Relaxed structures from a DFT study of these cases:
- Mo(CO)6 adsorbed on a full inhibitor layer of acetic acid (bound by AcOH + OH* → C2H3O2* + H2O; 3.4 per nm²), less one molecule per cell, on amorphous SiO2 with 4.1 OH per nm²
- the reaction Mo(CO)6 → Mo(CO)5* + CO at a full inhibitor layer of acetic acid (bound by AcOH + OH* → C2H3O2* + H2O; 3.4 per nm²), less one molecule per cell, on amorphous SiO2 with 4.1 OH per nm²
- the reaction [C2H3O2]* + Mo(CO)6 → [C2H3O2]Mo(CO)5* + CO at a full inhibitor layer of acetic acid (bound by AcOH + OH* → C2H3O2* + H2O; 3.4 per nm²), less one molecule per cell, on amorphous SiO2 with 4.1 OH per nm²
- the reaction Mo(CO)6 → Mo(CO)5* + CO at a full inhibitor layer of acetic acid (bound by AcOH + OH* → C2H3O2* + H2O; 3.4 per nm²) on amorphous SiO2 with 4.1 OH per nm²
- Mo(CO)6 adsorbed on a full inhibitor layer of acetic acid (bound by AcOH + OH* → C2H3O2* + H2O; 3.4 per nm²) on amorphous SiO2 with 4.1 OH per nm²
- the reaction [C2H3O2]* + Mo(CO)6 → [C2H3O2]Mo(CO)5* + CO at a full inhibitor layer of acetic acid (bound by AcOH + OH* → C2H3O2* + H2O; 3.4 per nm²) on amorphous SiO2 with 4.1 OH per nm²

They can include metastable forms and reference structures, such as a clean host or a free molecule. Learned potentials proposed many of the starting structures, and made any amorphous part.

A slab (C13H20MoO69Si29), relaxed in r2SCAN+rVV10 with the first 34 atoms held:
132
Lattice="12.0481 0 0 -0.1842 12.0409 0 0 0 30" pbc="T T F"
H 6.495 8.504 6
H 1.397 2.37 6.221
H 5.891 4.253 6.189
H 11.44 11.547 6.235
O 0.269 11.591 6.618
O 0.771 2.226 6.933
O 8.161 3.645 7.092
H 10.633 4.226 7.212
Si 6.606 3.958 7.436
Si 6.571 8.685 7.449
Si 0.771 0.764 7.654
O 7.192 10.182 7.744
H 2.94 4.14 7.884
Si 9.444 3.98 8.027
O 5.941 2.668 8.148
O 7.549 7.546 8.092
O 5.076 8.57 8.086
O 2.237 0.405 8.21
O 6.488 5.182 8.481
O 9.145 0.083 8.704
O 11.695 0.874 8.784
O 9.067 5.368 8.81
O 3.884 10.753 8.875
O 9.703 2.679 8.951
Si 7.654 6.183 8.968
Si 7.948 10.878 9.001
Si 3.326 0.06 9.346
Si 10.2 1.178 9.301
Si 4.285 9.267 9.312
O 8.806 9.659 9.647
O 2.968 8.441 9.835
O 6.863 11.426 10.101
O 5.329 9.28 10.562
O 2.308 11.819 10.685
Si 3.007 4.3 9.327
O 3.025 5.894 9.478
O 4.474 1.16 9.663
Si 5.353 2.519 9.656
O 4.371 3.743 9.99
O 1.792 3.58 10.123
O 7.319 6.447 10.522
Si 2.845 7.026 10.586
O 6.54 2.649 10.761
O 10.335 1.096 10.904
Si 9.188 9.48 11.223
O 1.407 6.774 11.291
O 10.664 10.02 11.517
O 11.741 3.277 11.556
O 4.122 7.058 11.605
O 9.051 3.177 11.745
Si 1.311 3.316 11.652
O 9.012 7.965 11.741
Si 7.099 11.494 11.71
Si 10.462 2.364 11.921
Si 4.984 8.409 11.928
Si 7.604 2.473 11.961
Si 7.677 7.07 11.962
Si 1.987 0.296 12.123
O 7.897 0.888 12.067
O 8.163 10.366 12.102
O 1.967 1.924 12.201
O 0.305 11.824 12.338
O 6.424 7.96 12.501
O 1.76 4.569 12.601
O 5.855 11.295 12.743
Si 1.223 6.1 12.772
Si 11.407 10.621 12.819
O 4.05 9.287 12.916
O 7.968 5.922 13.047
O 2.723 11.613 13.251
O 10.74 1.814 13.401
O 7.063 2.886 13.441
O 11.757 6.067 13.375
O 0.236 9.38 13.367
O 1.962 7.238 13.682
O 10.38 11.266 13.91
Si 3.34 10.292 13.956
H 5.596 4.826 14.091
H 5.183 6.527 14.292
Si 1.145 8.476 14.356
Si 5.889 11.415 14.373
Si 10.264 0.725 14.494
O 9.248 4.197 14.532
Si 8.56 5.663 14.526
O 6.151 0.91 14.803
O 8.702 1.074 14.764
Si 7.369 1.97 14.755
C 5.216 5.562 14.8
Si 11.298 6.482 14.89
O 9.714 6.769 14.872
O 2.285 9.495 14.891
O 7.141 10.606 15.042
O 4.478 10.869 14.977
H 4.217 5.294 15.135
H 9.566 3.87 15.392
O 0.093 7.787 15.39
O 6.233 8.576 15.363
O 1.62 5.004 15.458
C 7.121 9.351 15.594
O 7.462 5.813 15.711
O 11.071 0.878 15.882
H 9.216 9.297 15.912
O 11.513 5.258 15.992
C 6.116 5.7 15.981
O 7.204 2.838 16.144
C 0.688 4.686 16.156
H 10.65 1.476 16.513
O 3.847 2.499 16.5
C 8.298 9.132 16.478
H 0.7 2.669 16.74
C 3.977 1.392 16.765
H 8.275 8.126 16.885
O 9.28 2.962 16.99
O 5.766 5.73 17.124
C 8.075 3.02 17.16
C 0.724 3.649 17.225
C 2.021 11.152 17.229
H 8.281 9.875 17.278
O 0.895 10.972 17.313
Mo 4.05 11.48 17.308
C 6.005 11.867 17.663
H 1.668 3.723 17.76
H 11.922 3.732 17.897
C 4.293 9.509 17.859
O 7.269 0.105 17.954
O 4.402 8.435 18.228
C 7.411 3.355 18.441
H 7.034 4.38 18.355
H 6.544 2.717 18.603
C 3.76 11.97 19.168
H 8.12 3.28 19.259
O 3.778 0.221 20.271

A slab (C8H20O64Si29), relaxed in r2SCAN+rVV10 with the first 34 atoms held:
121
Lattice="12.0481 0 0 -0.1842 12.0409 0 0 0 27.5" pbc="T T F"
H 6.495 8.504 6
H 1.397 2.37 6.221
H 5.891 4.253 6.189
H 11.44 11.547 6.235
O 0.269 11.591 6.618
O 0.771 2.226 6.933
O 8.161 3.645 7.092
H 10.633 4.226 7.212
Si 6.606 3.958 7.436
Si 6.571 8.685 7.449
Si 0.771 0.764 7.654
O 7.192 10.182 7.743
H 2.94 4.14 7.884
Si 9.444 3.98 8.027
O 5.941 2.668 8.148
O 7.549 7.546 8.092
O 5.076 8.57 8.086
O 2.237 0.405 8.21
O 6.488 5.182 8.481
O 9.145 0.083 8.704
O 11.695 0.874 8.784
O 9.067 5.368 8.81
O 3.884 10.753 8.875
O 9.703 2.679 8.951
Si 7.654 6.183 8.968
Si 7.948 10.878 9
Si 3.326 0.06 9.347
Si 10.2 1.178 9.301
Si 4.285 9.267 9.312
O 8.806 9.659 9.647
O 2.968 8.441 9.835
O 6.863 11.426 10.101
O 5.329 9.28 10.562
O 2.308 11.819 10.685
Si 3.002 4.298 9.327
O 3.01 5.893 9.467
O 4.472 1.164 9.662
Si 5.352 2.522 9.656
O 4.369 3.747 9.988
O 1.791 3.581 10.132
O 7.313 6.462 10.517
Si 2.847 7.023 10.578
O 6.54 2.664 10.759
O 10.339 1.101 10.906
Si 9.199 9.494 11.219
O 1.407 6.775 11.286
O 10.682 10.026 11.5
O 11.743 3.276 11.571
O 4.131 7.039 11.587
Si 1.314 3.31 11.66
O 9.014 7.98 11.738
Si 7.1 11.495 11.713
O 9.049 3.184 11.76
Si 10.459 2.367 11.925
Si 4.974 8.403 11.926
Si 7.598 2.478 11.963
Si 7.678 7.09 11.951
Si 2.007 0.287 12.135
O 7.897 0.897 12.052
O 8.187 10.386 12.094
O 1.973 1.92 12.21
O 0.322 11.818 12.356
O 6.411 7.947 12.519
O 1.755 4.57 12.612
O 5.869 11.283 12.746
Si 1.217 6.105 12.762
Si 11.411 10.619 12.814
O 4.001 9.255 12.891
O 8.003 5.928 13.016
O 2.746 11.608 13.256
O 10.729 1.827 13.415
O 7.045 2.884 13.441
O 11.753 6.063 13.377
O 0.203 9.359 13.378
O 1.953 7.233 13.686
H 5.41 5.212 13.819
O 10.373 11.271 13.892
Si 3.359 10.28 13.972
Si 1.144 8.482 14.362
Si 5.885 11.394 14.39
Si 10.229 0.72 14.481
Si 8.542 5.699 14.516
O 9.168 4.211 14.613
O 8.662 1.056 14.734
Si 7.321 1.944 14.748
H 4.096 6.07 14.685
O 6.097 0.903 14.806
C 5.056 5.571 14.788
Si 11.306 6.481 14.891
O 9.72 6.762 14.901
O 2.265 9.508 14.895
O 7.165 10.505 14.914
O 4.525 10.768 14.959
H 9.662 3.983 15.412
H 4.952 4.69 15.426
C 6.062 6.496 15.386
O 0.103 7.774 15.405
O 1.651 5.025 15.534
O 7.309 5.909 15.56
H 9.41 9.556 15.681
O 5.871 7.617 15.752
O 10.985 0.86 15.903
O 11.511 5.222 15.965
O 7.159 2.834 16.129
C 0.686 4.656 16.156
C 7.603 10.548 16.207
H 8.184 8.543 16.427
H 10.492 1.419 16.522
C 8.655 9.528 16.467
H 0.433 2.622 16.613
O 7.158 11.336 17.002
O 9.196 2.845 17.086
C 7.999 3.05 17.148
C 0.668 3.546 17.15
H 9.102 9.693 17.443
H 1.655 3.437 17.591
H 11.951 3.698 17.907
H 6.868 4.574 18.067
C 7.3 3.609 18.34
H 6.478 2.951 18.621
H 7.997 3.73 19.164

A slab (C14H20MoO70Si29), relaxed in r2SCAN+rVV10 with the first 34 atoms held:
134
Lattice="12.0481 0 0 -0.1842 12.0409 0 0 0 30" pbc="T T F"
H 6.495 8.504 6
H 1.397 2.37 6.221
H 5.891 4.253 6.189
H 11.44 11.547 6.236
O 0.269 11.591 6.618
O 0.771 2.226 6.933
O 8.161 3.645 7.092
H 10.633 4.226 7.212
Si 6.606 3.958 7.436
Si 6.571 8.685 7.449
Si 0.771 0.764 7.654
O 7.192 10.182 7.744
H 2.94 4.14 7.884
Si 9.444 3.98 8.027
O 5.941 2.668 8.148
O 7.549 7.546 8.092
O 5.076 8.57 8.086
O 2.237 0.405 8.21
O 6.488 5.182 8.481
O 9.145 0.083 8.704
O 11.695 0.874 8.784
O 9.067 5.368 8.81
O 3.884 10.753 8.875
O 9.703 2.679 8.951
Si 7.654 6.183 8.968
Si 7.948 10.878 9.001
Si 3.326 0.06 9.346
Si 10.2 1.178 9.301
Si 4.285 9.267 9.312
O 8.806 9.659 9.647
O 2.968 8.441 9.835
O 6.863 11.426 10.101
O 5.329 9.28 10.562
O 2.308 11.819 10.685
Si 2.999 4.296 9.327
O 3.002 5.891 9.463
O 4.471 1.164 9.661
Si 5.352 2.522 9.657
O 4.368 3.748 9.987
O 1.79 3.576 10.133
O 7.314 6.459 10.519
Si 2.843 7.021 10.576
O 6.534 2.657 10.768
O 10.337 1.104 10.906
Si 9.194 9.494 11.222
O 1.404 6.775 11.286
O 10.672 10.03 11.519
O 11.74 3.275 11.574
O 4.132 7.031 11.579
Si 1.311 3.309 11.662
O 9.01 7.979 11.74
Si 7.1 11.503 11.707
O 9.041 3.189 11.763
Si 10.451 2.37 11.926
Si 4.973 8.395 11.918
Si 7.594 2.477 11.974
Si 7.676 7.086 11.953
Si 2.005 0.284 12.137
O 7.906 0.897 12.059
O 8.173 10.383 12.093
O 1.969 1.917 12.211
O 0.321 11.813 12.366
O 6.408 7.945 12.518
O 1.753 4.57 12.609
O 5.851 11.309 12.723
Si 1.214 6.104 12.764
Si 11.405 10.622 12.833
O 3.998 9.249 12.878
O 7.998 5.931 13.027
O 2.747 11.603 13.255
O 10.708 1.834 13.419
O 11.748 6.061 13.375
O 0.19 9.362 13.406
O 7.043 2.873 13.455
O 1.947 7.237 13.683
H 5.286 5.32 13.945
O 10.371 11.283 13.912
Si 3.357 10.269 13.961
Si 1.138 8.476 14.378
Si 5.876 11.396 14.361
Si 10.225 0.733 14.496
Si 8.532 5.717 14.531
O 9.133 4.219 14.656
O 6.111 0.884 14.832
O 8.654 1.047 14.765
Si 7.32 1.951 14.774
H 4.065 6.268 14.847
O 7.211 10.496 14.812
C 5.003 5.726 14.92
Si 11.309 6.468 14.897
O 9.724 6.765 14.906
O 2.273 9.499 14.892
O 4.536 10.746 14.943
H 9.717 4.042 15.406
C 6.089 6.611 15.426
O 0.109 7.754 15.417
O 1.64 5.026 15.517
H 4.89 4.871 15.591
O 7.299 5.952 15.568
O 5.986 7.761 15.742
H 9.414 9.668 15.769
O 10.984 0.896 15.912
O 11.501 5.195 15.954
C 7.448 10.4 16.121
O 7.143 2.831 16.155
C 0.689 4.645 16.153
H 10.49 1.462 16.527
C 8.622 9.588 16.512
H 0.469 2.618 16.644
H 8.299 8.545 16.55
O 6.692 10.983 16.885
O 9.176 2.784 17.12
C 0.698 10.921 17.063
C 7.996 3.067 17.17
C 0.696 3.554 17.163
O 1.433 11.729 17.338
H 8.973 9.888 17.497
H 1.689 3.461 17.596
H 11.985 3.707 17.927
H 7.159 4.79 18.027
O 4.315 1.615 18.15
O 3.456 9.19 18.064
C 7.338 3.751 18.316
C 4.329 9.872 18.349
C 4.948 0.69 18.396
H 6.368 3.302 18.525
Mo 5.865 11.101 18.957
H 7.982 3.722 19.189
C 7.541 0.283 19.611
C 6.9 9.46 19.596
O 8.354 0.981 20.022
O 7.452 8.539 20
C 5.039 11.212 20.731
O 4.55 11.278 21.774

A slab (C13H20MoO69Si29), relaxed in r2SCAN+rVV10 with the first 34 atoms held:
132
Lattice="12.0481 0 0 -0.1842 12.0409 0 0 0 30" pbc="T T F"
H 6.495 8.504 6
H 1.397 2.37 6.221
H 5.891 4.253 6.189
H 11.44 11.547 6.236
O 0.269 11.591 6.618
O 0.771 2.226 6.933
O 8.161 3.645 7.092
H 10.633 4.226 7.212
Si 6.606 3.958 7.436
Si 6.571 8.685 7.449
Si 0.771 0.764 7.654
O 7.192 10.182 7.744
H 2.94 4.14 7.884
Si 9.444 3.98 8.027
O 5.941 2.668 8.148
O 7.549 7.546 8.092
O 5.076 8.57 8.086
O 2.237 0.405 8.21
O 6.488 5.182 8.481
O 9.145 0.083 8.704
O 11.695 0.874 8.784
O 9.067 5.368 8.81
O 3.884 10.753 8.875
O 9.703 2.679 8.951
Si 7.654 6.183 8.968
Si 7.948 10.878 9.001
Si 3.326 0.06 9.346
Si 10.2 1.178 9.301
Si 4.285 9.267 9.312
O 8.806 9.659 9.647
O 2.968 8.441 9.835
O 6.863 11.426 10.101
O 5.329 9.28 10.562
O 2.308 11.819 10.685
Si 3 4.297 9.328
O 3.002 5.892 9.465
O 4.471 1.164 9.661
Si 5.352 2.522 9.657
O 4.37 3.748 9.988
O 1.79 3.577 10.134
O 7.317 6.459 10.52
Si 2.842 7.022 10.578
O 6.534 2.652 10.769
O 10.338 1.104 10.906
Si 9.196 9.493 11.22
O 1.406 6.776 11.292
O 10.674 10.033 11.508
O 11.741 3.275 11.576
O 4.132 7.032 11.581
Si 1.313 3.311 11.663
O 9.013 7.979 11.74
Si 7.102 11.5 11.707
O 9.042 3.185 11.764
Si 10.454 2.369 11.928
Si 4.972 8.396 11.92
Si 7.596 2.472 11.973
Si 7.678 7.087 11.955
Si 2.008 0.287 12.136
O 7.91 0.892 12.063
O 8.174 10.38 12.092
O 1.973 1.92 12.211
O 0.324 11.817 12.363
O 6.409 7.946 12.518
O 1.755 4.57 12.612
O 5.852 11.309 12.722
Si 1.217 6.104 12.771
Si 11.409 10.622 12.822
O 3.998 9.249 12.881
O 8.002 5.935 13.03
O 2.753 11.608 13.254
O 10.713 1.828 13.418
O 11.753 6.063 13.386
O 0.198 9.361 13.385
O 7.044 2.862 13.456
O 1.952 7.239 13.688
O 10.372 11.275 13.902
H 5.246 5.335 13.994
Si 3.356 10.272 13.963
Si 1.14 8.482 14.369
Si 5.879 11.388 14.36
Si 10.24 0.725 14.496
Si 8.547 5.702 14.527
O 9.171 4.214 14.613
O 6.127 0.872 14.842
O 8.673 1.05 14.783
Si 7.331 1.943 14.773
O 7.219 10.491 14.8
H 4.081 6.339 14.91
Si 11.309 6.477 14.906
O 9.722 6.768 14.91
O 2.265 9.51 14.893
O 4.539 10.742 14.943
C 4.997 5.758 14.971
H 9.597 3.944 15.441
C 6.129 6.6 15.45
O 0.102 7.776 15.411
O 1.649 5.03 15.516
H 4.859 4.913 15.648
O 7.31 5.888 15.573
H 9.405 9.597 15.667
O 6.082 7.758 15.753
O 11.023 0.859 15.903
O 11.518 5.228 15.983
C 7.475 10.379 16.103
O 7.155 2.826 16.155
C 0.7 4.671 16.169
H 10.58 1.448 16.529
C 8.669 9.586 16.468
H 8.342 8.554 16.619
H 0.551 2.64 16.675
O 6.718 10.935 16.887
O 9.212 2.91 17.059
C 8.012 3.081 17.159
C 0.713 3.59 17.193
H 9.091 9.959 17.4
H 1.694 3.545 17.661
H 11.972 3.718 17.928
H 7.019 4.661 18.118
O 3.671 8.953 18.196
O 4.318 1.389 18.395
C 7.333 3.641 18.359
C 4.527 9.663 18.463
C 5.017 0.497 18.579
H 6.433 3.073 18.588
Mo 6.039 10.947 19.016
H 8.014 3.657 19.203
C 7.183 9.341 19.547
C 7.705 0.177 19.593
O 8.517 0.908 19.947
O 7.789 8.433 19.898
C 5.326 10.975 20.844
O 4.913 10.986 21.92
